Relaxed point defects in SnO2 (P42/mnm)

Each is one defect in a periodic cell, named by the atoms that it adds and removes. Nearby atoms may have rearranged, and its site needn't be the most stable one. Unless it was free, the lattice is the bulk crystal's, which may come from another functional.

One interstitial H atom (HO48Sn24, charge +1), loosely relaxed in r2SCAN+rVV10:
73
Lattice="9.4894 0 0 0 9.4894 0 0 0 9.5955" pbc="T T T"
O 6.177 1.475 -0.001
O 1.193 1.623 0.001
H 0.384 2.224 0.004
O 8.236 3.141 0
O 3.316 3.225 -0.001
Sn 4.756 4.713 0
O 1.429 6.241 0
O 6.149 6.2 0
O 8.035 7.923 -0.001
O 3.346 7.992 0
Sn 9.432 9.336 -0.001
Sn 4.754 9.481 0
O 8.545 0.84 1.582
O 3.755 0.884 1.578
Sn 7.138 2.34 1.602
O 5.72 3.826 1.591
O 0.966 3.857 1.587
O 3.803 5.595 1.601
O 8.519 5.615 1.604
Sn 2.408 7.099 1.603
Sn 7.079 7.085 1.612
O 0.989 8.596 1.583
O 5.687 8.592 1.601
Sn 2.419 2.421 1.651
O 1.426 1.479 3.181
O 6.171 1.458 3.194
O 8.087 3.236 3.193
O 3.35 3.267 3.233
Sn 0.002 4.734 3.202
Sn 4.778 4.732 3.208
O 1.429 6.21 3.189
O 6.173 6.213 3.215
O 3.328 8.002 3.2
O 8.075 7.997 3.18
Sn 0.017 9.467 3.197
Sn 4.739 9.481 3.202
O 3.79 0.888 4.797
O 8.561 0.877 4.797
Sn 7.133 2.344 4.798
Sn 2.361 2.352 4.798
O 0.955 3.836 4.798
O 5.725 3.83 4.798
O 3.817 5.629 4.798
O 8.547 5.634 4.797
Sn 2.383 7.09 4.797
Sn 7.139 7.129 4.797
O 0.966 8.58 4.797
O 5.699 8.59 4.798
O 1.426 1.479 6.415
O 6.171 1.459 6.402
O 8.088 3.236 6.402
O 3.351 3.266 6.363
Sn 0.002 4.734 6.393
Sn 4.778 4.731 6.387
O 1.429 6.211 6.405
O 6.173 6.213 6.379
O 3.327 8.002 6.394
O 8.076 7.996 6.414
Sn 0.017 9.467 6.398
Sn 4.739 9.482 6.393
Sn 2.418 2.422 7.944
O 8.544 0.838 8.012
O 3.754 0.884 8.017
Sn 7.139 2.34 7.993
O 5.722 3.827 8.004
O 0.967 3.859 8.008
O 3.803 5.596 7.994
O 8.517 5.615 7.991
Sn 2.408 7.099 7.991
Sn 7.079 7.085 7.982
O 0.989 8.597 8.012
O 5.687 8.592 7.993
Sn 9.488 4.804 9.594
